Relaxed point defects in Y3BiO6 (R-3)

Each is one defect in a periodic cell, named by the atoms that it adds and removes. Nearby atoms may have rearranged, and its site needn't be the most stable one. Unless it was free, the lattice is the bulk crystal's, which may come from another functional.

One interstitial Fe atom (Bi6FeO36Y18, charge -1, atomic moments summing to 4.5 μB), loosely relaxed in r2SCAN:
61
Lattice="4.8427 -8.3878 0 -4.8427 -8.3878 0 0 0 -11.4816" pbc="T T T"
O -1.2 -12.728 -10.763
O 2.06 -11.403 -10.727
O -0.85 -9.329 -10.733
Y 0.913 -7.811 -10.12
Y -2.353 -5.275 -10.081
Y 1.462 -3.664 -10.115
O 3.143 -8.176 -10.007
O -3.764 -7.049 -10.004
O 0.643 -1.595 -9.813
Bi 0.004 -11.165 -9.575
O 1.723 -5.815 -9.462
Y -0.912 -14.518 -9.303
O -1.048 -6.963 -9.283
O -0.645 -4.014 -9.263
Y 3.355 -10.302 -9.125
Y -2.438 -8.722 -9.113
O 0.862 -13.116 -8.53
O -2.056 -11.001 -8.47
O 1.231 -9.442 -8.487
Bi 0.074 -5.623 -7.71
O -0.918 -14.972 -7.145
Fe -0.047 -16.687 -7.002
O 3.717 -10.034 -6.969
O -2.856 -8.586 -6.956
Y 0.93 -13.443 -6.324
Y -2.405 -10.871 -6.257
Y 1.478 -9.309 -6.279
O -1.643 -5.362 -6.303
O 0.622 -7.199 -6.129
O 1.082 -4.312 -6.144
O 1.719 -11.459 -5.573
O -1.025 -12.597 -5.458
O -0.674 -9.619 -5.455
Y -1.475 -7.485 -5.289
Y 2.384 -5.989 -5.26
Y -0.869 -3.352 -5.341
O 0.947 -2.144 -4.635
Bi -0.105 -16.423 -4.467
O 2.391 -8.36 -4.486
O -3.319 -6.359 -4.53
Bi 0.044 -11.206 -3.887
O -1.15 -7.311 -3.066
O 2.085 -5.798 -3.061
O -0.921 -3.718 -3.119
Y 0.905 -2.202 -2.481
O -1.682 -10.944 -2.388
Y 2.426 -8.069 -2.31
Y -3.355 -6.454 -2.315
O 0.615 -12.768 -2.237
O 1.033 -9.876 -2.194
Bi -0.006 -5.578 -1.996
O 3.759 -9.781 -1.578
O -3.086 -8.626 -1.551
Y -1.488 -13.042 -1.451
Y -0.896 -8.982 -1.454
Y 2.372 -11.519 -1.436
O -0.687 -15.118 -1.276
O 0.809 -7.466 -0.811
O -2.032 -5.386 -0.795
O 1.198 -3.841 -0.838
Bi 0.032 -0.072 -0.017

One interstitial Fe atom (Bi6FeO36Y18, charge +1, atomic moments summing to 2.9 μB), loosely relaxed in r2SCAN:
61
Lattice="4.8427 -8.3878 0 -4.8427 -8.3878 0 0 0 -11.4816" pbc="T T T"
O -1.193 -12.851 -10.746
O 2.038 -11.383 -10.749
O -0.864 -9.303 -10.729
Y 0.901 -7.812 -10.088
Y -2.379 -5.271 -10.094
Y 1.469 -3.689 -10.093
O 3.147 -8.141 -9.976
O -3.796 -7.037 -9.952
O 0.633 -1.581 -9.95
Bi -0.007 -11.172 -9.599
O -1.056 -6.948 -9.258
O 1.711 -5.821 -9.269
O -0.654 -4 -9.299
Y -0.908 -14.514 -9.175
Y 3.347 -10.307 -9.183
Y -2.458 -8.711 -9.121
O 0.862 -13.08 -8.496
O -2.089 -10.972 -8.484
O 1.242 -9.488 -8.486
Bi 0.002 -5.581 -7.71
O -0.769 -15.022 -6.956
O 3.773 -10.011 -6.958
Fe 4.772 -8.396 -7.028
O -2.892 -8.573 -6.913
Y 0.932 -13.408 -6.308
Y -2.39 -10.859 -6.294
Y 1.472 -9.275 -6.295
O 0.647 -7.168 -6.158
O -1.682 -5.351 -6.138
O 1.058 -4.252 -6.114
O -1.036 -12.576 -5.502
O 1.74 -11.395 -5.492
O -0.656 -9.587 -5.498
Y -1.45 -7.478 -5.301
Y 2.355 -5.899 -5.283
Y -0.892 -3.403 -5.276
O 2.587 -8.191 -4.576
O -3.547 -6.548 -4.587
O 0.947 -2.028 -4.576
Bi 4.838 -8.383 -4.522
Bi 0.007 -11.185 -3.892
O -1.183 -7.292 -3.088
O 2.065 -5.771 -3.087
O -0.876 -3.721 -3.078
Y -3.316 -6.438 -2.358
Y 0.933 -2.297 -2.352
O 0.653 -12.749 -2.3
O -1.676 -10.966 -2.303
O 1.026 -9.844 -2.287
Y 2.387 -8.051 -2.346
Bi -0.001 -5.595 -1.962
O -0.637 -15.171 -1.611
O 3.775 -9.742 -1.616
O -3.129 -8.641 -1.62
Y -1.45 -13.072 -1.457
Y 2.363 -11.494 -1.458
Y -0.911 -8.983 -1.446
O 0.838 -7.481 -0.798
O -2.057 -5.377 -0.805
O 1.22 -3.919 -0.802
Bi -4.832 -8.387 -0.049

One interstitial Fe atom (Bi6FeO36Y18, charge +3, atomic moments summing to 4.8 μB), relaxed in r2SCAN:
61
Lattice="4.8427 -8.3878 0 -4.8427 -8.3878 0 0 0 -11.4816" pbc="T T T"
O -1.194 -12.799 -10.668
O -0.944 -9.337 -10.677
O 1.879 -11.401 -10.642
Y 0.819 -7.759 -10.163
Y 1.511 -3.787 -10.22
O 3.068 -8.111 -10.096
Y -2.454 -5.28 -10.034
O -3.827 -7.031 -9.876
O 0.528 -1.653 -9.598
Bi -0.098 -11.191 -9.483
O -1.111 -6.903 -9.291
O 1.651 -5.807 -9.32
Y 3.067 -10.132 -9.247
Y -0.945 -14.59 -9.078
Y -2.486 -8.663 -9.029
O -0.612 -3.914 -8.999
O 0.803 -13.077 -8.446
O 1.167 -9.333 -8.403
O -2.354 -11.003 -8.296
Fe 0.451 -2.692 -7.882
Bi -0.011 -5.753 -7.634
O -0.992 -1.758 -7.066
O -0.844 -14.937 -6.867
O -2.669 -8.553 -6.807
O 0.914 -3.957 -6.465
Y 0.926 -13.378 -6.27
Y 1.481 -9.212 -6.189
O -1.671 -5.361 -6.063
Y -2.206 -10.772 -6.034
O 0.698 -7.088 -5.9
Bi -4.747 -8.333 -5.692
O 1.755 -11.355 -5.562
O -1.049 -12.551 -5.392
O -0.528 -9.527 -5.257
Y 2.486 -5.975 -5.18
Y -0.958 -3.383 -5.201
Y -1.438 -7.445 -5.146
O 2.867 -8.212 -4.592
O -3.66 -6.688 -4.585
O 0.911 -1.944 -4.617
Bi 0.126 -11.229 -3.762
O -1.234 -7.266 -2.978
O 2.158 -5.839 -3.014
O -0.91 -3.7 -3.041
O -1.651 -10.994 -2.37
Y 2.479 -8.099 -2.365
Y -3.35 -6.505 -2.362
Y 0.919 -2.248 -2.442
O 0.666 -12.813 -2.183
O 1.075 -9.868 -2.219
Bi -0.007 -5.623 -1.94
O -3.145 -8.665 -1.629
O 3.798 -9.774 -1.505
O -0.61 -15.257 -1.418
Y -1.437 -13.107 -1.436
Y 2.394 -11.541 -1.376
Y -0.926 -9.014 -1.432
O 0.801 -7.503 -0.846
O 1.247 -3.894 -0.845
O -2.008 -5.379 -0.728
Bi -4.781 -8.445 -0.027

One interstitial Ni atom (Bi6NiO36Y18, charge +2), loosely relaxed in r2SCAN:
61
Lattice="4.8427 -8.3878 0 -4.8427 -8.3878 0 0 0 -11.4816" pbc="T T T"
Bi 0.032 -0.108 -11.466
O -1.213 -12.852 -10.667
O 1.795 -11.413 -10.726
O -0.919 -9.354 -10.676
Y 0.854 -7.819 -10.11
Y -2.454 -5.323 -10.137
Y 1.424 -3.79 -10.145
O 3.094 -8.177 -10.041
O -3.838 -7.09 -9.922
Bi -0.08 -11.23 -9.523
O -0.737 -4.05 -9.451
O 0.54 -1.61 -9.42
O -1.088 -6.936 -9.272
O 1.656 -5.847 -9.255
Y 3.153 -10.313 -9.2
Y -0.938 -14.604 -9.094
Y -2.457 -8.668 -9.016
O 0.86 -13.106 -8.475
O 1.19 -9.434 -8.417
O -2.347 -11.076 -8.309
Ni 0.681 -2.538 -7.783
Bi -0.07 -5.569 -7.727
O -1.013 -1.947 -7.081
O -0.838 -14.895 -6.89
O -2.585 -8.503 -6.806
O 0.948 -3.883 -6.4
Y 0.929 -13.367 -6.286
Y 1.469 -9.21 -6.23
O 0.702 -7.039 -6.071
Y -2.219 -10.745 -6.024
O -1.687 -5.31 -6.022
Bi -4.736 -8.353 -5.775
O 1.727 -11.339 -5.511
O -1.041 -12.537 -5.41
O -0.505 -9.491 -5.263
Y -1.399 -7.396 -5.193
Y 2.474 -5.952 -5.247
Y -0.939 -3.339 -5.221
O 2.871 -8.19 -4.653
O -3.682 -6.734 -4.627
O 0.926 -1.828 -4.581
Bi 0.097 -11.217 -3.784
O -1.228 -7.259 -3.002
O 2.188 -5.844 -3.042
O -0.863 -3.704 -3.039
Y 2.482 -8.092 -2.389
Y -3.371 -6.539 -2.396
Y 0.918 -2.231 -2.423
O -1.662 -10.973 -2.321
O 1.073 -9.851 -2.256
O 0.645 -12.833 -2.224
Bi -0.002 -5.61 -1.934
O 3.779 -9.768 -1.554
O -3.138 -8.644 -1.588
Y -1.455 -13.096 -1.417
Y 2.375 -11.535 -1.429
Y -0.911 -8.994 -1.42
O -0.616 -15.287 -1.346
O 0.827 -7.506 -0.819
O -2.032 -5.4 -0.829
O 1.24 -3.883 -0.823

One interstitial Ni atom (Bi6NiO36Y18, charge +4), loosely relaxed in r2SCAN:
61
Lattice="4.8427 -8.3878 0 -4.8427 -8.3878 0 0 0 -11.4816" pbc="T T T"
Bi 0.033 -0.074 -11.45
O 1.779 -11.386 -10.766
O -1.174 -12.87 -10.705
O -0.934 -9.361 -10.705
Y -2.478 -5.319 -10.161
Y 1.457 -3.764 -10.159
Y 0.886 -7.857 -10.127
O 3.126 -8.187 -10.037
O -3.835 -7.106 -9.901
Bi -0.071 -11.237 -9.547
O -0.717 -4.071 -9.526
O -1.07 -6.935 -9.289
O 1.653 -5.851 -9.298
O 0.542 -1.624 -9.348
Y 3.166 -10.346 -9.202
Y -0.942 -14.584 -9.088
Y -2.432 -8.689 -8.996
O 0.893 -13.08 -8.46
O 1.202 -9.458 -8.409
O -2.362 -11.109 -8.265
Bi -0.058 -5.567 -7.811
Ni 0.67 -2.604 -7.741
O -1.097 -2.058 -7.043
O -0.856 -14.738 -6.847
O -2.468 -8.548 -6.773
Y 0.953 -13.393 -6.272
O 1.038 -3.936 -6.309
Y 1.551 -9.204 -6.248
O 0.715 -7.106 -6.124
Y -2.252 -10.695 -6.005
O -1.685 -5.302 -6.024
Bi -4.735 -8.342 -5.829
Y 2.418 -5.916 -5.27
O -0.942 -12.432 -5.2
O 1.681 -11.349 -5.224
Y -1.36 -7.369 -5.201
Y -0.874 -3.391 -5.197
O -0.437 -9.573 -5.115
O 2.932 -8.14 -4.699
O -3.653 -6.799 -4.676
O 0.851 -1.761 -4.605
Bi 0.097 -11.184 -3.828
O -1.162 -7.179 -2.996
O 2.099 -5.839 -3.036
O -0.757 -3.764 -3.005
O 0.644 -12.736 -2.506
O -1.569 -10.973 -2.547
O 1.063 -9.921 -2.459
Y 2.517 -8.067 -2.435
Y -3.342 -6.557 -2.444
Y 0.914 -2.192 -2.435
Bi 0.023 -5.609 -1.861
O 3.763 -9.763 -1.593
O -3.1 -8.641 -1.625
Y -1.451 -13.099 -1.45
Y 2.414 -11.548 -1.453
O -0.58 -15.256 -1.387
Y -0.899 -8.978 -1.44
O 0.881 -7.653 -0.867
O -2.166 -5.367 -0.879
O 1.385 -3.771 -0.86

One interstitial Ni atom (Bi6NiO36Y18), loosely relaxed in r2SCAN:
61
Lattice="4.8427 -8.3878 0 -4.8427 -8.3878 0 0 0 -11.4816" pbc="T T T"
O -1.184 -12.959 -10.673
O 2.025 -11.435 -10.75
O -0.851 -9.31 -10.707
Y 0.917 -7.811 -10.063
Y -2.391 -5.29 -10.092
O 3.144 -8.159 -9.952
Y 1.491 -3.724 -10.045
O -3.781 -7.046 -9.91
O 0.654 -1.59 -9.849
Bi -0.026 -11.236 -9.584
O -0.645 -4.023 -9.367
Y 3.318 -10.33 -9.196
O -1.028 -6.934 -9.246
O 1.743 -5.851 -9.154
Y -2.413 -8.707 -9.115
Y -0.879 -14.642 -8.952
O 1.194 -9.508 -8.508
O 0.863 -13.101 -8.423
O -2.042 -11.009 -8.44
Bi -0.015 -5.547 -7.677
Ni 0.35 -0.934 -7.229
O 3.59 -10.19 -6.983
O -2.783 -8.564 -6.92
O -0.839 -14.925 -6.695
Y 1.454 -9.301 -6.311
Y 0.928 -13.394 -6.225
Y -2.374 -10.867 -6.224
O 0.642 -7.164 -6.202
O -1.67 -5.325 -6.084
O 1.058 -4.252 -6.046
O -0.636 -9.581 -5.468
O -1.04 -12.536 -5.364
O 1.711 -11.403 -5.392
Y -1.417 -7.472 -5.276
Y 2.337 -5.894 -5.242
Y -0.887 -3.377 -5.229
Bi -0.061 -16.658 -5.109
O 2.533 -8.253 -4.591
O -3.475 -6.573 -4.599
O 0.952 -1.963 -4.513
Bi 0.003 -11.158 -3.833
O -1.143 -7.31 -3.067
O 2.086 -5.8 -3.023
O -0.853 -3.726 -3.033
Y 2.442 -8.084 -2.367
Y -3.32 -6.489 -2.386
Y 0.94 -2.258 -2.352
O 0.658 -12.776 -2.296
O -1.668 -10.971 -2.196
O 1.061 -9.848 -2.197
Bi 0.029 -5.605 -1.917
O -0.61 -15.211 -1.593
O 3.8 -9.755 -1.568
O -3.114 -8.629 -1.581
Y -1.435 -13.102 -1.398
Y 2.38 -11.521 -1.447
Y -0.889 -8.978 -1.408
O 0.881 -7.478 -0.775
O -2.07 -5.424 -0.8
O 1.237 -3.932 -0.757
Bi -4.821 -8.381 -0.001

One interstitial Ni atom (Bi6NiO36Y18, charge -2), loosely relaxed in r2SCAN:
61
Lattice="4.8427 -8.3878 0 -4.8427 -8.3878 0 0 0 -11.4816" pbc="T T T"
Bi 0.015 -16.712 -11.465
O -1.18 -12.917 -10.743
O 2.068 -11.451 -10.709
O -0.826 -9.302 -10.689
O 0.735 -1.654 -10.199
Y 0.91 -7.838 -10.057
Y -2.359 -5.305 -10.079
Y 1.521 -3.739 -10.137
O 3.136 -8.172 -9.905
O -3.762 -7.041 -9.854
Bi 0.033 -11.215 -9.594
O -0.596 -4.029 -9.392
O 1.709 -5.86 -9.274
O -1.037 -6.976 -9.2
Y 3.483 -10.302 -9.14
Y -2.515 -8.775 -9.08
Y -0.902 -14.59 -9.02
O 0.914 -13.072 -8.453
O -2.04 -11.058 -8.487
O 1.227 -9.533 -8.507
Bi 0.019 -5.556 -7.705
O 3.554 -10.248 -6.955
Ni 0.305 -0.863 -6.995
O -0.992 -14.64 -6.885
O -2.739 -8.57 -6.909
Y -2.403 -10.866 -6.283
Y 1.5 -9.315 -6.317
Y 0.866 -13.427 -6.245
O 0.644 -7.185 -6.243
O -1.673 -5.344 -6.137
O 1.071 -4.294 -6.041
O -0.621 -9.607 -5.539
O 1.69 -11.441 -5.393
Y -1.446 -7.498 -5.341
Y 2.356 -5.929 -5.281
Y -0.884 -3.394 -5.271
O -1.037 -12.518 -5.241
Bi 4.782 -8.363 -4.65
O -3.497 -6.543 -4.618
O 2.435 -8.267 -4.529
O 1.022 -2.065 -4.501
Bi 0.018 -11.107 -3.853
O -1.196 -7.381 -3.109
O 2.084 -5.817 -3.044
O -0.89 -3.658 -3.049
Y -3.365 -6.518 -2.412
O 0.663 -12.759 -2.34
Y 2.488 -8.093 -2.336
Y 0.912 -2.182 -2.325
O -1.682 -10.92 -2.2
O 1.09 -9.839 -2.092
Bi 0.02 -5.609 -1.997
O -0.641 -15.115 -1.552
Y -1.447 -13.066 -1.465
Y 2.381 -11.536 -1.409
O 3.787 -9.789 -1.398
Y -0.882 -8.962 -1.382
O -3.079 -8.597 -1.435
O 0.856 -7.416 -0.774
O -2.067 -5.446 -0.801
O 1.211 -3.992 -0.846

One interstitial Ni atom (Bi6NiO36Y18, charge -4, atomic moments summing to 1.6 μB), loosely relaxed in r2SCAN:
61
Lattice="4.8427 -8.3878 0 -4.8427 -8.3878 0 0 0 -11.4816" pbc="T T T"
Bi 4.722 -8.441 -11.418
O -1.238 -12.904 -10.659
O 2.069 -11.319 -10.72
O -0.762 -9.4 -10.744
Y -2.391 -5.266 -10.178
Y 0.953 -7.86 -10.124
Y 1.441 -3.701 -10.064
O -3.836 -7.035 -9.99
O 0.625 -1.596 -9.831
O 3.128 -8.156 -9.721
Bi 0.032 -11.215 -9.57
O -1.057 -6.965 -9.598
Y -2.409 -8.729 -9.29
O -0.677 -4.007 -9.341
O 1.664 -5.841 -9.245
Y -0.928 -14.55 -9.082
Y 3.376 -10.313 -8.987
O 0.894 -13.113 -8.485
O -2.048 -10.965 -8.54
O 1.171 -9.552 -8.438
Bi -0.124 -5.665 -7.782
O -2.488 -8.512 -7.137
Ni -4.21 -7.762 -6.989
O -0.867 -14.935 -6.935
O 3.536 -10.301 -6.863
O 1.01 -4.251 -6.479
Y -2.424 -10.807 -6.354
O 0.618 -7.246 -6.367
Y 0.853 -13.407 -6.25
Y 1.521 -9.335 -6.208
O -1.77 -5.363 -6.186
O -1.157 -12.495 -5.702
O -0.654 -9.604 -5.367
Y 2.3 -5.927 -5.382
O 1.661 -11.448 -5.304
Y -1.436 -7.441 -5.264
Y -0.894 -3.472 -5.293
Bi -4.518 -8.447 -4.614
O 2.418 -8.088 -4.616
O 1.007 -2.337 -4.559
O 1.14 -14.584 -4.376
Bi -0.105 -11.278 -3.852
O 2.396 -5.665 -3.163
O -1.392 -7.46 -3.034
O -0.965 -3.595 -3.034
Bi 0.048 -5.619 -2.823
O 1.027 -9.892 -2.469
Y 2.515 -8.08 -2.445
Y 0.92 -2.201 -2.295
O -1.692 -10.855 -2.213
Y -3.436 -6.471 -2.223
O 0.53 -12.712 -2.09
O 3.733 -9.759 -1.573
O -0.696 -15.167 -1.389
Y -1.556 -13.036 -1.368
Y 2.341 -11.541 -1.441
Y -0.835 -8.938 -1.434
O -3.112 -8.627 -1.208
O 1.067 -7.754 -0.785
O -2.203 -5.334 -0.809
O 1.28 -3.693 -0.717

One interstitial Ni atom (Bi6NiO36Y18, charge -3, atomic moments summing to 0.9 μB), loosely relaxed in r2SCAN:
61
Lattice="4.8427 -8.3878 0 -4.8427 -8.3878 0 0 0 -11.4816" pbc="T T T"
Bi 4.781 -8.437 -11.404
O -1.208 -12.867 -10.689
O 2.074 -11.352 -10.72
O -0.819 -9.35 -10.716
Y -2.395 -5.268 -10.161
Y 0.943 -7.848 -10.121
Y 1.46 -3.68 -10.098
O -3.809 -7.037 -9.938
O 3.135 -8.161 -9.792
O 0.648 -1.596 -9.808
Bi 0.029 -11.2 -9.584
O -1.055 -6.952 -9.457
O 1.685 -5.826 -9.313
O -0.662 -4.012 -9.327
Y -2.416 -8.722 -9.182
Y -0.931 -14.54 -9.112
Y 3.39 -10.307 -8.995
O 0.864 -13.086 -8.479
O -2.029 -10.965 -8.504
O 1.197 -9.533 -8.449
Bi -0.052 -5.628 -7.795
O -0.936 -14.883 -6.951
O -2.618 -8.537 -7.001
Ni -4.317 -7.741 -7.016
O 3.543 -10.289 -6.851
O 1.043 -4.215 -6.374
Y 0.861 -13.424 -6.268
Y -2.4 -10.813 -6.326
Y 1.514 -9.347 -6.251
O 0.66 -7.24 -6.312
O -1.754 -5.354 -6.264
O -1.13 -12.522 -5.585
O -0.631 -9.58 -5.441
Y 2.28 -5.894 -5.357
O 1.668 -11.48 -5.325
Y -1.398 -7.417 -5.287
Y -0.899 -3.483 -5.308
Bi 0.003 -0.032 -4.694
O 2.567 -8.164 -4.617
O 1.013 -2.119 -4.574
O -3.546 -6.461 -4.5
Bi -0.082 -11.223 -3.854
O -1.359 -7.509 -3.066
O 2.353 -5.751 -3.13
O -0.944 -3.546 -3.058
Bi 0.017 -5.62 -2.792
O 1.049 -9.888 -2.401
Y 2.499 -8.089 -2.353
Y -3.436 -6.511 -2.274
Y 0.909 -2.187 -2.303
O 0.547 -12.762 -2.24
O -1.691 -10.885 -2.218
O 3.725 -9.767 -1.494
O -0.687 -15.166 -1.359
Y -1.546 -13.043 -1.391
Y 2.346 -11.563 -1.444
Y -0.85 -8.951 -1.419
O -3.125 -8.633 -1.339
O 1.015 -7.719 -0.777
O -2.253 -5.374 -0.811
O 1.278 -3.708 -0.745

One interstitial Ni atom (Bi6NiO36Y18, charge -1, atomic moments summing to 0.9 μB), relaxed in r2SCAN:
61
Lattice="4.8427 -8.3878 0 -4.8427 -8.3878 0 0 0 -11.4816" pbc="T T T"
Bi 0.021 -16.73 -11.457
O -1.189 -12.916 -10.715
O 2.02 -11.444 -10.732
O -0.829 -9.301 -10.703
Y 0.918 -7.819 -10.068
Y -2.383 -5.297 -10.091
Y 1.497 -3.73 -10.104
O 0.685 -1.62 -10.015
O 3.139 -8.17 -9.919
O -3.766 -7.047 -9.85
Bi -0.004 -11.226 -9.584
O -0.629 -4.023 -9.393
Y 3.366 -10.329 -9.193
O -1.032 -6.954 -9.24
O 1.714 -5.847 -9.238
Y -2.441 -8.737 -9.107
Y -0.903 -14.603 -8.996
O -2.072 -11.032 -8.462
O 1.212 -9.52 -8.513
O 0.891 -13.076 -8.444
Bi 0.001 -5.551 -7.704
O 3.586 -10.243 -6.999
Ni 0.301 -0.824 -7.014
O -2.734 -8.579 -6.933
O -0.948 -14.723 -6.837
Y -2.369 -10.866 -6.25
Y 1.505 -9.301 -6.322
Y 0.88 -13.432 -6.238
O 0.64 -7.173 -6.234
O -1.676 -5.343 -6.113
O 1.071 -4.271 -6.068
O -0.608 -9.596 -5.519
O 1.702 -11.426 -5.403
O -1.037 -12.516 -5.285
Y -1.441 -7.498 -5.33
Y 2.357 -5.919 -5.282
Y -0.891 -3.401 -5.268
Bi 4.807 -8.384 -4.698
O 2.496 -8.249 -4.57
O -3.502 -6.578 -4.621
O 1.024 -2.058 -4.493
Bi 0.024 -11.126 -3.851
O -1.181 -7.351 -3.101
O -0.875 -3.677 -3.051
O 2.082 -5.813 -3.042
Y -3.351 -6.508 -2.399
O 0.661 -12.771 -2.335
Y 2.479 -8.08 -2.348
Y 0.93 -2.224 -2.311
O -1.669 -10.944 -2.193
O 1.094 -9.836 -2.14
Bi 0.021 -5.613 -1.974
O -0.629 -15.147 -1.544
O -3.088 -8.617 -1.479
Y -1.441 -13.082 -1.439
Y 2.378 -11.536 -1.43
O 3.794 -9.782 -1.438
Y -0.879 -8.97 -1.404
O 0.868 -7.438 -0.782
O -2.075 -5.441 -0.805
O 1.218 -3.969 -0.813

One interstitial Ni atom (Bi6NiO36Y18, charge +1, atomic moments summing to 1 μB), loosely relaxed in r2SCAN:
61
Lattice="4.8427 -8.3878 0 -4.8427 -8.3878 0 0 0 -11.4816" pbc="T T T"
Bi 0.02 -0.055 -11.472
O -1.21 -12.869 -10.688
O 1.854 -11.407 -10.731
O -0.928 -9.329 -10.68
Y 0.853 -7.818 -10.091
Y -2.446 -5.317 -10.114
Y 1.443 -3.751 -10.137
O 3.096 -8.162 -10.009
O -3.833 -7.081 -9.879
O 0.571 -1.639 -9.619
Bi -0.071 -11.215 -9.53
O -0.731 -4.039 -9.439
O 1.659 -5.842 -9.256
Y 3.2 -10.304 -9.199
O -1.084 -6.94 -9.238
Y -0.94 -14.587 -9.082
Y -2.477 -8.701 -9.008
O 0.857 -13.088 -8.457
O 1.186 -9.46 -8.437
O -2.255 -11.052 -8.311
Ni 0.631 -2.608 -7.75
Bi -0.045 -5.552 -7.711
O 3.747 -10.266 -7.018
O -0.863 -14.876 -6.886
O -2.623 -8.5 -6.804
Y 0.929 -13.389 -6.265
Y 1.502 -9.242 -6.249
O 1.054 -4.089 -6.183
Y -2.242 -10.775 -6.061
O 0.695 -7.098 -6.136
O -1.683 -5.324 -6.032
Bi -4.769 -8.359 -5.779
O 1.727 -11.376 -5.46
O -1.006 -12.539 -5.384
O -0.513 -9.513 -5.31
Y 2.412 -5.89 -5.276
Y -1.393 -7.418 -5.222
Y -0.91 -3.36 -5.218
O 2.837 -8.189 -4.645
O -3.667 -6.736 -4.628
O 0.9 -1.825 -4.584
Bi 0.087 -11.194 -3.799
O 2.126 -5.817 -3.056
O -1.209 -7.267 -3.022
O -0.863 -3.702 -3.036
Y 2.477 -8.08 -2.411
Y -3.368 -6.523 -2.412
Y 0.917 -2.222 -2.418
O -1.674 -10.959 -2.299
O 0.65 -12.812 -2.245
O 1.073 -9.837 -2.237
Bi -0.001 -5.607 -1.929
O 3.784 -9.76 -1.558
O -3.135 -8.633 -1.599
O -0.632 -15.243 -1.449
Y -1.457 -13.085 -1.43
Y 2.375 -11.527 -1.423
Y -0.912 -8.983 -1.415
O 0.837 -7.494 -0.804
O -2.059 -5.41 -0.813
O 1.23 -3.884 -0.825

One interstitial Ni atom (Bi6NiO36Y18, charge +3, atomic moments summing to 0.9 μB), loosely relaxed in r2SCAN:
61
Lattice="4.8427 -8.3878 0 -4.8427 -8.3878 0 0 0 -11.4816" pbc="T T T"
Bi 0.025 -0.091 -11.456
O -1.203 -12.862 -10.681
O 1.779 -11.407 -10.741
O -0.93 -9.358 -10.685
Y 1.435 -3.775 -10.152
Y 0.859 -7.832 -10.114
Y -2.469 -5.323 -10.141
O 3.099 -8.177 -10.032
O -3.846 -7.095 -9.906
Bi -0.085 -11.23 -9.529
O -0.732 -4.058 -9.47
O 0.529 -1.612 -9.397
O -1.087 -6.936 -9.275
O 1.649 -5.843 -9.269
Y 3.145 -10.325 -9.204
Y -0.945 -14.593 -9.084
Y -2.452 -8.675 -9.007
O 0.868 -13.09 -8.461
O 1.181 -9.446 -8.411
O -2.364 -11.078 -8.287
Bi -0.071 -5.572 -7.756
Ni 0.663 -2.557 -7.765
O -1.065 -1.994 -7.063
O -0.851 -14.823 -6.86
O -2.542 -8.527 -6.783
O 0.97 -3.891 -6.374
Y 0.936 -13.385 -6.278
Y 1.498 -9.208 -6.237
O 0.706 -7.069 -6.083
Y -2.236 -10.729 -6.011
O -1.692 -5.304 -6.016
Bi -4.739 -8.349 -5.802
O 1.697 -11.343 -5.372
O -1.002 -12.497 -5.296
O -0.48 -9.523 -5.195
Y -1.387 -7.384 -5.189
Y 2.449 -5.947 -5.241
Y -0.913 -3.36 -5.202
O 2.888 -8.163 -4.667
O -3.673 -6.766 -4.647
O 0.89 -1.8 -4.59
Bi 0.085 -11.198 -3.802
O -1.207 -7.226 -2.995
O 2.136 -5.847 -3.031
O -0.819 -3.734 -3.019
O 0.639 -12.795 -2.357
O -1.631 -10.975 -2.415
Y 2.493 -8.083 -2.4
Y -3.366 -6.555 -2.414
Y 0.907 -2.215 -2.424
O 1.061 -9.881 -2.348
Bi 0.002 -5.611 -1.889
O 3.766 -9.769 -1.561
O -3.128 -8.649 -1.595
O -0.606 -15.27 -1.364
Y -1.461 -13.1 -1.427
Y 2.388 -11.541 -1.435
Y -0.913 -8.986 -1.423
O 0.847 -7.578 -0.838
O -2.106 -5.385 -0.849
O 1.298 -3.836 -0.839
